Relaxed structures from a DFT study of these cases:
- MoOF4 adsorbed on wurtzite CoO(0001) with 5.7 bridging OH per nm² (a model of cobalt's native oxide)
- the reaction MoOF4 → MoOF3* + F* on wurtzite CoO(0001) with 5.7 bridging OH per nm² (a model of cobalt's native oxide)
- the reaction O-H* + MoOF4 → O-MoF4(OH)* on wurtzite CoO(0001) with 5.7 bridging OH per nm² (a model of cobalt's native oxide)

They can include metastable forms and reference structures, such as a clean host or a free molecule. Learned potentials proposed many of the starting structures, and made any amorphous part.

A slab (Co48F4H16MoO57), relaxed in r2SCAN+rVV10 with the first 40 atoms held:
126
Lattice="12.7368 0 0 -6.3684 11.0304 0 0 0 27.5" pbc="T T F"
H 1.754 0.906 6.001
H 8.122 0.905 6.001
H 0.161 3.662 6
H 6.529 3.664 6.001
H -1.429 6.42 6.001
H 4.937 6.42 6.001
H -3.023 9.176 6.001
H 3.343 9.178 6.001
O 1.616 0.842 6.953
O 7.983 0.842 6.953
O 4.662 0.851 7.036
O 11.029 0.853 7.035
O 0.023 3.598 6.952
O 3.07 3.609 7.035
O 6.391 3.6 6.953
O 9.437 3.61 7.036
O -1.568 6.356 6.953
O 1.477 6.366 7.036
O 4.799 6.357 6.953
O 7.845 6.368 7.035
O -3.161 9.113 6.953
O -0.115 9.124 7.035
O 3.206 9.114 6.953
O 6.253 9.126 7.036
Co -0.131 1.685 7.573
Co 6.238 1.686 7.574
Co -1.722 4.443 7.574
Co 4.645 4.444 7.574
Co -3.314 7.199 7.574
Co 3.053 7.201 7.574
Co -4.906 9.958 7.574
Co 1.46 9.959 7.574
Co 3.228 1.888 7.74
Co 9.595 1.89 7.74
Co 1.635 4.645 7.739
Co 8.002 4.647 7.74
Co 0.044 7.403 7.741
Co 6.411 7.405 7.74
Co -1.55 10.16 7.74
Co 4.818 10.162 7.739
O -0.046 1.833 9.514
O 6.274 1.819 9.532
O -1.641 4.584 9.538
O 4.717 4.597 9.515
O -3.203 7.351 9.537
O 3.183 7.385 9.495
O -4.835 10.115 9.517
O 1.528 10.101 9.527
O 3.208 1.848 9.723
O 9.468 1.889 9.664
O 1.595 4.585 9.689
O 7.946 4.633 9.691
O -0.02 7.342 9.707
O 6.419 7.368 9.689
O -1.557 10.114 9.723
O 4.783 10.107 9.664
Co 6.318 3.674 10.138
Co 4.768 6.449 10.126
Co -3.239 9.202 10.141
Co 1.542 0.916 10.156
Co 7.879 0.916 10.187
Co 11.068 0.946 10.246
Co -0.059 3.665 10.192
Co -1.65 6.398 10.245
Co 3.142 9.216 10.168
Co 1.636 6.457 10.263
Co 4.775 0.915 10.433
Co 3.191 3.706 10.38
Co 9.525 3.713 10.404
Co 7.987 6.459 10.419
Co 0.027 9.178 10.4
Co 6.355 9.208 10.371
O 4.786 6.398 12.04
O 1.569 0.863 12.105
O 7.853 0.861 12.102
O 10.952 0.9 12.149
O 0.063 3.547 12.113
O 6.304 3.607 12.058
O 3.154 9.182 12.082
O -3.293 9.254 12.076
O -1.642 6.345 12.209
O 1.748 6.468 12.213
O 9.535 3.733 12.337
O 6.285 9.193 12.315
O 3.197 3.728 12.392
O 8.002 6.477 12.391
O 0.067 9.093 12.423
O 4.721 0.859 12.494
Co -0.116 1.712 12.648
Co 3.061 1.848 12.819
Co 6.392 1.86 12.831
Co 4.86 4.645 12.785
Co 0.03 7.16 12.834
Co -3.122 7.442 12.811
Co 3.323 7.421 12.769
Co 1.671 10.145 12.835
Co 1.511 4.614 12.871
Co -1.642 9.95 12.873
Co -4.859 10.101 12.86
Co -1.513 4.505 12.982
Co 7.846 4.56 13.018
Co 6.262 7.328 13.045
Co 9.443 1.82 13.104
Co 4.66 10.123 13.089
O 7.763 2.696 14.103
O 6.217 5.441 14.097
O 0.112 5.491 14.066
O 4.64 8.198 14.129
O 3.025 10.975 14.142
O -0.174 0.579 14.307
F -1.471 2.866 14.298
O -2.195 8.567 14.277
F 1.676 2.44 14.395
O -4.448 9.714 14.82
H -1.585 8.187 14.917
H -3.535 9.319 14.882
H 0.097 5.213 14.991
H 7.733 2.684 15.063
H 6.131 5.382 15.051
H 4.532 8.121 15.08
H 3.017 10.992 15.103
H -4.58 10.386 15.509
Mo 0.116 1.76 15.601
F 0.241 3.577 16.164
O 1.206 0.922 16.582
F 11.305 1.478 16.599

A slab (Co48F4H16MoO57), relaxed in r2SCAN+rVV10 with the first 40 atoms held:
126
Lattice="12.7368 0 0 -6.3684 11.0304 0 0 0 27.5" pbc="T T F"
H 1.754 0.906 6.001
H 8.122 0.905 6.001
H 0.161 3.662 6
H 6.529 3.664 6.001
H -1.429 6.42 6.001
H 4.937 6.42 6.001
H -3.023 9.176 6.001
H 3.343 9.178 6.001
O 1.616 0.842 6.953
O 7.983 0.842 6.953
O 4.662 0.851 7.036
O 11.029 0.853 7.035
O 0.023 3.598 6.952
O 3.07 3.609 7.035
O 6.391 3.6 6.953
O 9.437 3.61 7.036
O -1.568 6.356 6.953
O 1.477 6.366 7.036
O 4.799 6.357 6.953
O 7.845 6.368 7.035
O -3.161 9.113 6.953
O -0.115 9.124 7.035
O 3.206 9.114 6.953
O 6.253 9.126 7.036
Co -0.131 1.685 7.573
Co 6.238 1.686 7.574
Co -1.722 4.443 7.574
Co 4.645 4.444 7.574
Co -3.314 7.199 7.574
Co 3.053 7.201 7.574
Co -4.906 9.958 7.574
Co 1.46 9.959 7.574
Co 3.228 1.888 7.74
Co 9.595 1.89 7.74
Co 1.635 4.645 7.739
Co 8.002 4.647 7.74
Co 0.044 7.403 7.741
Co 6.411 7.405 7.74
Co -1.55 10.16 7.74
Co 4.818 10.162 7.739
O 6.347 1.784 9.513
O -0.065 1.891 9.503
O 4.742 4.542 9.515
O -1.676 4.634 9.515
O 3.15 7.305 9.521
O -3.249 7.4 9.52
O 1.576 10.046 9.524
O -4.863 10.169 9.519
O 3.236 1.801 9.704
O 9.485 1.932 9.669
O 1.645 4.559 9.699
O 7.914 4.68 9.691
O 0.044 7.303 9.707
O 6.358 7.432 9.698
O -1.535 10.057 9.7
O 4.751 10.135 9.679
Co 1.52 0.976 10.147
Co 6.338 3.626 10.136
Co 4.762 6.393 10.129
Co -3.262 9.252 10.148
Co 7.938 0.864 10.165
Co -0.073 3.736 10.15
Co -1.664 6.468 10.167
Co 3.162 9.137 10.171
Co 11.08 0.983 10.261
Co 4.828 0.87 10.379
Co 3.222 3.64 10.408
Co 9.506 3.771 10.387
Co 1.633 6.39 10.408
Co 7.943 6.522 10.394
Co 0.048 9.139 10.408
Co 6.347 9.274 10.414
O 1.461 1.083 12.05
O 6.391 3.436 12.029
O 4.841 6.206 12.027
O 8.041 0.689 12.055
O -0.109 3.786 12.059
O -1.731 6.493 12.074
O 3.27 8.978 12.053
O -3.348 9.336 12.061
O 11.017 1.004 12.177
O 9.442 3.849 12.339
O 4.945 0.766 12.363
O 3.275 3.544 12.406
O 1.728 6.301 12.401
O 7.909 6.584 12.384
O 0.146 9.04 12.401
O 6.334 9.351 12.4
Co 3.22 1.627 12.823
Co -0.111 1.971 12.771
Co 4.935 4.468 12.841
Co -3.183 7.547 12.822
Co 6.578 1.713 12.865
Co 1.536 4.404 12.933
Co 7.758 4.663 12.867
Co -0.012 7.127 12.896
Co 3.383 7.233 12.858
Co 6.202 7.438 12.872
Co -1.6 9.904 12.891
Co 1.795 9.995 12.861
Co -4.8 10.338 12.915
Co 9.45 1.917 12.95
Co -1.624 4.716 12.971
Co 4.641 10.222 12.979
O 2.654 0.347 14.189
O 7.943 2.042 14.233
O -1.58 2.875 14.221
O 6.313 4.778 14.22
O 4.77 7.524 14.241
O -2.202 8.564 14.209
O -0.602 5.834 14.259
O 3.146 10.286 14.258
F 12.335 0.537 14.442
O 1.047 3.096 14.402
H 1.793 2.628 14.808
H 6.184 5.507 14.837
H -1.646 8.084 14.833
H 7.838 2.724 14.905
H 4.66 8.237 14.88
H -3.211 10.986 14.909
H -0.179 5.472 15.046
H 3.078 10.942 14.963
Mo -0.62 2.281 15.583
F 0.875 1.587 16.491
F 10.792 1.394 16.581
F -0.664 3.852 16.624

A slab (Co48F4H16MoO57), relaxed in r2SCAN+rVV10 with the first 40 atoms held:
126
Lattice="12.7368 0 0 -6.3684 11.0304 0 0 0 27.5" pbc="T T F"
H 1.754 0.906 6.001
H 8.122 0.905 6.001
H 0.161 3.662 6
H 6.529 3.664 6.001
H -1.429 6.42 6.001
H 4.937 6.42 6.001
H -3.023 9.176 6.001
H 3.343 9.178 6.001
O 1.616 0.842 6.953
O 7.983 0.842 6.953
O 4.662 0.851 7.036
O 11.029 0.853 7.035
O 0.023 3.598 6.952
O 3.07 3.609 7.035
O 6.391 3.6 6.953
O 9.437 3.61 7.036
O -1.568 6.356 6.953
O 1.477 6.366 7.036
O 4.799 6.357 6.953
O 7.845 6.368 7.035
O -3.161 9.113 6.953
O -0.115 9.124 7.035
O 3.206 9.114 6.953
O 6.253 9.126 7.036
Co -0.131 1.685 7.573
Co 6.238 1.686 7.574
Co -1.722 4.443 7.574
Co 4.645 4.444 7.574
Co -3.314 7.199 7.574
Co 3.053 7.201 7.574
Co -4.906 9.958 7.574
Co 1.46 9.959 7.574
Co 3.228 1.888 7.74
Co 9.595 1.89 7.74
Co 1.635 4.645 7.739
Co 8.002 4.647 7.74
Co 0.044 7.403 7.741
Co 6.411 7.405 7.74
Co -1.55 10.16 7.74
Co 4.818 10.162 7.739
O -0.057 1.824 9.517
O 6.306 1.831 9.511
O -1.646 4.599 9.512
O 4.734 4.573 9.524
O -3.24 7.334 9.515
O 3.145 7.357 9.524
O -4.845 10.108 9.526
O 1.546 10.101 9.516
O 3.13 1.882 9.676
O 9.591 1.862 9.693
O 1.615 4.62 9.694
O 7.965 4.612 9.701
O 0.025 7.368 9.699
O 6.384 7.374 9.702
O -1.572 10.072 9.677
O 4.79 10.13 9.706
Co 7.934 0.928 10.101
Co -0.036 3.68 10.108
Co -1.628 6.442 10.125
Co 4.743 6.421 10.148
Co -3.238 9.183 10.132
Co 1.529 0.913 10.168
Co 6.327 3.671 10.168
Co 3.143 9.2 10.154
Co 4.714 0.911 10.271
Co 11.15 0.936 10.426
Co 3.186 3.704 10.43
Co 9.556 3.699 10.395
Co 7.958 6.45 10.413
Co 1.608 6.454 10.403
Co 0.016 9.203 10.419
Co 6.364 9.205 10.43
O 7.922 0.876 12.016
O -0.058 3.608 12.023
O -1.645 6.373 12.037
O -3.268 9.105 12.045
O 1.507 0.85 12.072
O 6.344 3.525 12.077
O 4.736 6.31 12.063
O 3.102 9.141 12.061
O 4.601 0.806 12.189
O 11.141 0.906 12.4
O 3.192 3.669 12.383
O 9.557 3.665 12.361
O 1.6 6.412 12.376
O 7.959 6.41 12.381
O 0.025 9.166 12.384
O 6.355 9.173 12.408
Co 6.27 1.683 12.561
Co -1.548 4.599 12.744
Co 3.243 7.348 12.735
Co 0.031 1.861 12.775
Co -3.146 7.349 12.764
Co -4.739 10.11 12.791
Co 1.626 10.159 12.842
Co 4.857 4.552 12.853
Co 9.384 1.783 13.03
Co 1.474 4.515 13.02
Co 7.826 4.498 13.045
Co -0.122 7.278 13.032
Co -1.729 10.015 13.038
Co 3.073 1.744 13.095
Co 6.235 7.265 13.073
Co 4.625 10.044 13.075
O 1.388 2.646 14.087
O -0.186 5.387 14.073
O 6.215 5.401 14.113
O -1.778 8.132 14.089
O 4.568 8.153 14.08
O -3.367 10.894 14.115
O 2.99 10.938 14.119
F 6.396 0.418 14.316
O 7.947 2.761 14.333
F 4.98 2.696 14.373
H 9.109 0.042 15.042
H 1.3 2.637 15.044
H 6.185 5.142 15.043
H -0.297 5.351 15.026
H -1.879 8.14 15.043
H 4.44 8.086 15.03
H 8.482 3.036 15.089
H -3.399 10.873 15.076
Mo 6.235 1.861 15.723
F 7.858 1.223 16.517
F 6.486 3.595 16.485
O 5.067 1.13 16.659

A slab (Co48F4H16MoO57), relaxed in r2SCAN+rVV10 with the first 40 atoms held:
126
Lattice="12.7368 0 0 -6.3684 11.0304 0 0 0 27.5" pbc="T T F"
H 1.754 0.906 6.001
H 8.122 0.905 6.001
H 0.161 3.662 6
H 6.529 3.664 6.001
H -1.429 6.42 6.001
H 4.937 6.42 6.001
H -3.023 9.176 6.001
H 3.343 9.178 6.001
O 1.616 0.842 6.953
O 7.983 0.842 6.953
O 4.662 0.851 7.036
O 11.029 0.853 7.035
O 0.023 3.598 6.952
O 3.07 3.609 7.035
O 6.391 3.6 6.953
O 9.437 3.61 7.036
O -1.568 6.356 6.953
O 1.477 6.366 7.036
O 4.799 6.357 6.953
O 7.845 6.368 7.035
O -3.161 9.113 6.953
O -0.115 9.124 7.035
O 3.206 9.114 6.953
O 6.253 9.126 7.036
Co -0.131 1.685 7.573
Co 6.238 1.686 7.574
Co -1.722 4.443 7.574
Co 4.645 4.444 7.574
Co -3.314 7.199 7.574
Co 3.053 7.201 7.574
Co -4.906 9.958 7.574
Co 1.46 9.959 7.574
Co 3.228 1.888 7.74
Co 9.595 1.89 7.74
Co 1.635 4.645 7.739
Co 8.002 4.647 7.74
Co 0.044 7.403 7.741
Co 6.411 7.405 7.74
Co -1.55 10.16 7.74
Co 4.818 10.162 7.739
O -0.029 1.844 9.537
O 6.381 1.792 9.499
O 4.761 4.532 9.508
O -1.66 4.64 9.517
O 3.142 7.294 9.514
O -3.276 7.394 9.521
O -4.827 10.136 9.541
O 1.561 10.053 9.512
O 3.199 1.804 9.702
O 9.568 1.904 9.704
O 1.632 4.559 9.697
O 7.965 4.653 9.693
O 0.043 7.305 9.702
O 6.325 7.409 9.682
O -1.547 10.068 9.71
O 4.741 10.189 9.689
Co 7.97 0.867 10.14
Co 6.365 3.632 10.137
Co -0.065 3.704 10.132
Co 4.736 6.374 10.139
Co -1.672 6.485 10.145
Co 3.159 9.137 10.142
Co -3.241 9.217 10.2
Co 1.542 0.931 10.251
Co 4.829 0.911 10.316
Co 6.325 9.258 10.338
Co 11.148 0.994 10.409
Co 3.229 3.65 10.372
Co 9.545 3.748 10.395
Co 1.629 6.391 10.4
Co 7.91 6.501 10.358
Co 0.048 9.142 10.382
O 8.042 0.675 12.039
O 6.428 3.449 12.034
O 4.778 6.181 12.036
O 3.223 8.944 12.039
O -0.16 3.77 12.051
O -1.753 6.601 12.067
O 1.567 0.939 12.213
O -3.212 9.254 12.153
O 4.897 0.895 12.283
O 7.804 6.548 12.331
O 6.231 9.282 12.309
O 11.133 1.053 12.406
O 3.278 3.613 12.355
O 9.496 3.812 12.389
O 1.669 6.306 12.399
O 0.115 9.039 12.386
Co -1.517 10.042 12.748
Co -1.618 4.792 12.81
Co -4.837 10.129 12.806
Co 3.244 1.747 12.91
Co 6.575 1.717 12.853
Co 9.401 1.891 12.885
Co 0.039 2.007 12.882
Co 1.552 4.411 12.881
Co 4.957 4.461 12.868
Co 7.772 4.646 12.89
Co -0.037 7.159 12.894
Co 3.33 7.212 12.874
Co 6.12 7.388 12.88
Co -3.305 7.457 12.861
Co 1.77 9.968 12.874
Co 4.573 10.166 12.881
O 7.958 1.996 14.234
O 0.965 3.111 14.24
O 6.34 4.748 14.249
O -0.698 5.841 14.26
O 4.712 7.497 14.259
O 3.155 10.268 14.252
O -4.466 10.042 14.654
F -1.769 10.046 14.677
O 3.237 1.263 14.771
O -2.997 7.144 14.816
H 1.56 2.718 14.89
H 7.827 2.691 14.889
H -0.133 5.373 14.886
H 6.232 5.455 14.895
H -2.116 6.718 14.92
H 4.607 8.221 14.886
H 3.029 10.977 14.893
H -3.077 7.867 15.491
Mo -3.333 10.846 15.772
F -3.147 9.061 16.582
F 4.442 0.243 16.955
F 1.78 0.434 16.978

A slab (Co48F4H16MoO57, net moment 2 μB), relaxed in r2SCAN+rVV10 with the first 40 atoms held:
126
Lattice="12.7368 0 0 -6.3684 11.0304 0 0 0 27.5" pbc="T T F"
H 1.754 0.906 6.001
H 8.122 0.905 6.001
H 0.161 3.662 6
H 6.529 3.664 6.001
H -1.429 6.42 6.001
H 4.937 6.42 6.001
H -3.023 9.176 6.001
H 3.343 9.178 6.001
O 1.616 0.842 6.953
O 7.983 0.842 6.953
O 4.662 0.851 7.036
O 11.029 0.853 7.035
O 0.023 3.598 6.952
O 3.07 3.609 7.035
O 6.391 3.6 6.953
O 9.437 3.61 7.036
O -1.568 6.356 6.953
O 1.477 6.366 7.036
O 4.799 6.357 6.953
O 7.845 6.368 7.035
O -3.161 9.113 6.953
O -0.115 9.124 7.035
O 3.206 9.114 6.953
O 6.253 9.126 7.036
Co -0.131 1.685 7.573
Co 6.238 1.686 7.574
Co -1.722 4.443 7.574
Co 4.645 4.444 7.574
Co -3.314 7.199 7.574
Co 3.053 7.201 7.574
Co -4.906 9.958 7.574
Co 1.46 9.959 7.574
Co 3.228 1.888 7.74
Co 9.595 1.89 7.74
Co 1.635 4.645 7.739
Co 8.002 4.647 7.74
Co 0.044 7.403 7.741
Co 6.411 7.405 7.74
Co -1.55 10.16 7.74
Co 4.818 10.162 7.739
O 6.356 1.767 9.519
O -0.083 1.887 9.514
O 4.749 4.542 9.513
O -1.638 4.609 9.524
O 3.155 7.28 9.516
O -3.25 7.395 9.512
O 1.565 10.077 9.521
O -4.862 10.163 9.512
O 3.259 1.806 9.696
O 9.463 1.935 9.672
O 1.63 4.542 9.712
O 7.929 4.687 9.688
O 0.058 7.316 9.701
O 6.349 7.44 9.698
O -1.535 10.064 9.7
O 4.752 10.149 9.679
Co 1.535 0.981 10.128
Co 6.354 3.624 10.12
Co 4.769 6.388 10.135
Co -1.649 6.465 10.139
Co 3.156 9.126 10.137
Co -3.257 9.248 10.138
Co 7.933 0.871 10.191
Co -0.062 3.712 10.242
Co 11.068 0.988 10.267
Co 4.822 0.867 10.4
Co 3.226 3.637 10.408
Co 9.522 3.78 10.383
Co 1.631 6.379 10.405
Co 7.944 6.53 10.388
Co 0.047 9.147 10.408
Co 6.349 9.284 10.409
O 1.517 1.096 12.036
O 6.441 3.434 12.016
O 4.86 6.205 12.025
O -1.727 6.489 12.044
O 3.248 8.951 12.033
O -3.346 9.322 12.044
O 8.042 0.693 12.059
O 10.949 0.991 12.197
O -0.075 3.723 12.176
O 9.47 3.843 12.33
O 4.952 0.781 12.38
O 3.316 3.557 12.401
O 1.718 6.304 12.392
O 7.902 6.587 12.375
O 0.123 9.062 12.398
O 6.328 9.362 12.4
Co -0.124 1.872 12.701
Co 4.977 4.463 12.849
Co 3.376 7.212 12.846
Co -3.179 7.534 12.815
Co 3.221 1.658 12.899
Co 6.577 1.719 12.852
Co 7.791 4.666 12.854
Co -0.022 7.149 12.885
Co 6.201 7.443 12.872
Co -1.624 9.916 12.912
Co 1.785 9.976 12.879
Co 4.597 10.177 12.889
Co -4.781 10.342 12.892
Co 9.426 1.929 12.987
Co 1.601 4.419 12.976
Co -1.61 4.74 12.978
O 2.723 0.27 14.178
O 7.914 2.029 14.24
O 6.361 4.76 14.226
O -0.646 5.907 14.248
O 4.759 7.519 14.226
O -2.208 8.546 14.207
F 10.969 2.975 14.27
O 3.178 10.261 14.256
O -0.108 1.031 14.491
O 1.345 3.391 14.638
H -1.647 8.04 14.806
H 7.811 2.716 14.908
H 6.243 5.484 14.85
H 4.63 8.239 14.855
H -3.157 10.886 14.895
H 3.123 10.942 14.938
H -0.287 5.501 15.05
H 2.12 3.279 15.202
Mo -0.237 2.355 15.632
F -0.611 4.12 16.274
F 11.126 1.656 16.715
F 1.103 1.98 16.89

A slab (Co48F4H16MoO57), relaxed in r2SCAN+rVV10 with the first 40 atoms held:
126
Lattice="12.7368 0 0 -6.3684 11.0304 0 0 0 27.5" pbc="T T F"
H 1.754 0.906 6.001
H 8.122 0.905 6.001
H 0.161 3.662 6
H 6.529 3.664 6.001
H -1.429 6.42 6.001
H 4.937 6.42 6.001
H -3.023 9.176 6.001
H 3.343 9.178 6.001
O 1.616 0.842 6.953
O 7.983 0.842 6.953
O 4.662 0.851 7.036
O 11.029 0.853 7.035
O 0.023 3.598 6.952
O 3.07 3.609 7.035
O 6.391 3.6 6.953
O 9.437 3.61 7.036
O -1.568 6.356 6.953
O 1.477 6.366 7.036
O 4.799 6.357 6.953
O 7.845 6.368 7.035
O -3.161 9.113 6.953
O -0.115 9.124 7.035
O 3.206 9.114 6.953
O 6.253 9.126 7.036
Co -0.131 1.685 7.573
Co 6.238 1.686 7.574
Co -1.722 4.443 7.574
Co 4.645 4.444 7.574
Co -3.314 7.199 7.574
Co 3.053 7.201 7.574
Co -4.906 9.958 7.574
Co 1.46 9.959 7.574
Co 3.228 1.888 7.74
Co 9.595 1.89 7.74
Co 1.635 4.645 7.739
Co 8.002 4.647 7.74
Co 0.044 7.403 7.741
Co 6.411 7.405 7.74
Co -1.55 10.16 7.74
Co 4.818 10.162 7.739
O -0.039 1.837 9.514
O 6.321 1.851 9.524
O -1.649 4.588 9.529
O 4.731 4.609 9.517
O -3.248 7.328 9.519
O 3.125 7.346 9.506
O -4.842 10.09 9.521
O 1.531 10.103 9.519
O 3.207 1.823 9.69
O 9.563 1.868 9.7
O 1.616 4.545 9.667
O 7.967 4.613 9.707
O -0.05 7.393 9.676
O 6.37 7.367 9.711
O -1.567 10.121 9.695
O 4.813 10.147 9.694
Co 1.551 0.909 10.125
Co -3.221 9.185 10.107
Co 3.154 9.205 10.087
Co 7.921 0.918 10.151
Co -0.044 3.676 10.169
Co 6.316 3.694 10.159
Co -1.65 6.426 10.164
Co 4.72 6.441 10.184
Co 1.541 6.409 10.256
Co 4.795 0.927 10.4
Co 11.153 0.96 10.391
Co 3.205 3.669 10.389
Co 9.55 3.699 10.429
Co 7.949 6.449 10.422
Co 0.005 9.209 10.437
Co 6.365 9.201 10.426
O 1.53 0.829 12.036
O -3.242 9.113 12.022
O 3.22 9.126 11.998
O 7.936 0.824 12.069
O -0.039 3.624 12.085
O 6.25 3.635 12.057
O -1.684 6.363 12.065
O 4.616 6.421 12.116
O 1.418 6.302 12.158
O 3.226 3.579 12.323
O 4.81 0.863 12.371
O 11.16 0.963 12.36
O 9.545 3.683 12.406
O 7.937 6.425 12.398
O 0.045 9.165 12.399
O 6.345 9.168 12.417
Co 2.983 7.322 12.579
Co 6.424 1.845 12.735
Co 0.076 1.861 12.778
Co -1.539 4.606 12.808
Co -3.16 7.367 12.768
Co -4.732 10.096 12.76
Co 1.703 10.081 12.804
Co 4.753 4.628 12.886
Co 4.658 10.084 12.946
Co 3.083 1.726 13.011
Co -1.69 10.003 13.021
Co 9.433 1.777 13.06
Co 1.517 4.487 13.123
Co 7.798 4.522 13.066
Co -0.09 7.233 13.092
Co 6.183 7.254 13.066
O 1.47 2.581 14.108
O 7.766 2.627 14.077
O 6.179 5.347 14.112
O -0.179 5.404 14.121
O -1.787 8.139 14.073
O -3.354 10.871 14.069
O 3.11 10.878 14.096
F 3.092 5.414 14.333
O 2.124 7.863 14.32
O 4.872 8.051 14.492
H 7.616 2.612 15.025
H 5.906 5.489 15.032
H -1.872 8.136 15.03
H 3.045 10.66 15.032
H -3.458 10.869 15.024
H 1.392 2.585 15.066
H -0.157 5.415 15.084
H 5.314 8.569 15.178
Mo 3.22 7.154 15.501
F 4.639 6.117 16.296
F 1.941 6.316 16.622
F 3.447 8.632 16.669

A slab (Co48H16O56), relaxed in r2SCAN+rVV10 with the first 40 atoms held:
120
Lattice="12.7368 0 0 -6.3684 11.0304 0 0 0 27.5" pbc="T T F"
H 1.754 0.906 6.001
H 8.122 0.905 6.001
H 0.161 3.662 6
H 6.529 3.664 6.001
H -1.429 6.42 6.001
H 4.937 6.42 6.001
H -3.023 9.176 6.001
H 3.343 9.178 6.001
O 1.616 0.842 6.953
O 7.983 0.842 6.953
O 4.662 0.851 7.036
O 11.029 0.853 7.035
O 0.023 3.598 6.952
O 3.07 3.609 7.035
O 6.391 3.6 6.953
O 9.437 3.61 7.036
O -1.568 6.356 6.953
O 1.477 6.366 7.036
O 4.799 6.357 6.953
O 7.845 6.368 7.035
O -3.161 9.113 6.953
O -0.115 9.124 7.035
O 3.206 9.114 6.953
O 6.253 9.126 7.036
Co -0.131 1.685 7.573
Co 6.238 1.686 7.574
Co -1.722 4.443 7.574
Co 4.645 4.444 7.574
Co -3.314 7.199 7.574
Co 3.053 7.201 7.574
Co -4.906 9.958 7.574
Co 1.46 9.959 7.574
Co 3.228 1.888 7.74
Co 9.595 1.89 7.74
Co 1.635 4.645 7.739
Co 8.002 4.647 7.74
Co 0.044 7.403 7.741
Co 6.411 7.405 7.74
Co -1.55 10.16 7.74
Co 4.818 10.162 7.739
O 6.316 1.818 9.524
O -1.631 4.616 9.523
O 4.81 4.586 9.501
O 3.145 7.3 9.518
O -3.252 7.386 9.515
O -4.82 10.078 9.539
O 1.536 10.087 9.512
O -0.028 1.823 9.551
O 3.156 1.795 9.704
O 9.543 1.894 9.702
O 1.605 4.565 9.695
O 7.981 4.629 9.675
O 0.053 7.318 9.699
O 6.296 7.421 9.651
O 4.688 10.2 9.671
O -1.582 10.098 9.751
Co 7.922 0.902 10.141
Co -1.657 6.466 10.133
Co 3.126 9.146 10.142
Co 1.522 0.854 10.244
Co -0.063 3.675 10.179
Co 6.382 3.662 10.2
Co 4.746 6.413 10.213
Co 3.258 3.68 10.253
Co 7.882 6.496 10.295
Co -3.259 9.173 10.261
Co 6.276 9.257 10.316
Co 4.78 0.947 10.368
Co 11.121 0.985 10.405
Co 9.551 3.744 10.395
Co 1.638 6.403 10.391
Co 0.036 9.153 10.356
O -1.7 6.568 12.046
O 3.108 8.984 12.043
O 7.952 0.738 12.051
O 6.515 3.552 12.099
O -0.082 3.696 12.132
O 4.794 6.295 12.107
O 1.586 0.724 12.218
O 3.373 3.696 12.217
O 7.716 6.568 12.182
O 6.097 9.361 12.217
O -3.177 9.188 12.251
O 4.781 0.981 12.414
O 11.098 1.079 12.409
O 9.555 3.797 12.368
O 1.665 6.327 12.393
O 0.052 9.072 12.396
Co -1.549 10.106 12.561
Co 0.09 1.871 12.771
Co 3.083 1.867 12.78
Co 1.64 4.429 12.769
Co -3.328 7.3 12.842
Co 6.533 1.818 12.872
Co 9.366 1.925 12.873
Co 5.007 4.564 12.861
Co -1.583 4.76 12.855
Co -0.049 7.168 12.894
Co 3.301 7.273 12.902
Co -4.884 9.927 12.909
Co 1.697 10.031 12.873
Co 4.499 10.184 12.863
Co 7.895 4.76 13.085
Co 6.179 7.452 13.089
O 1.584 2.727 14.013
O -0.592 5.81 14.248
O 7.939 2.029 14.274
O 6.292 4.848 14.314
O 9.136 6.044 14.299
O 4.569 7.622 14.33
O 7.461 8.617 14.261
O 3.077 10.355 14.252
H 9.313 0.095 14.816
H -2.828 5.806 14.824
H -4.64 8.16 14.824
H 7.838 2.761 14.894
H 0.037 5.441 14.875
H 4.424 8.384 14.901
H 1.628 2.694 14.972
H 6.158 5.54 14.971
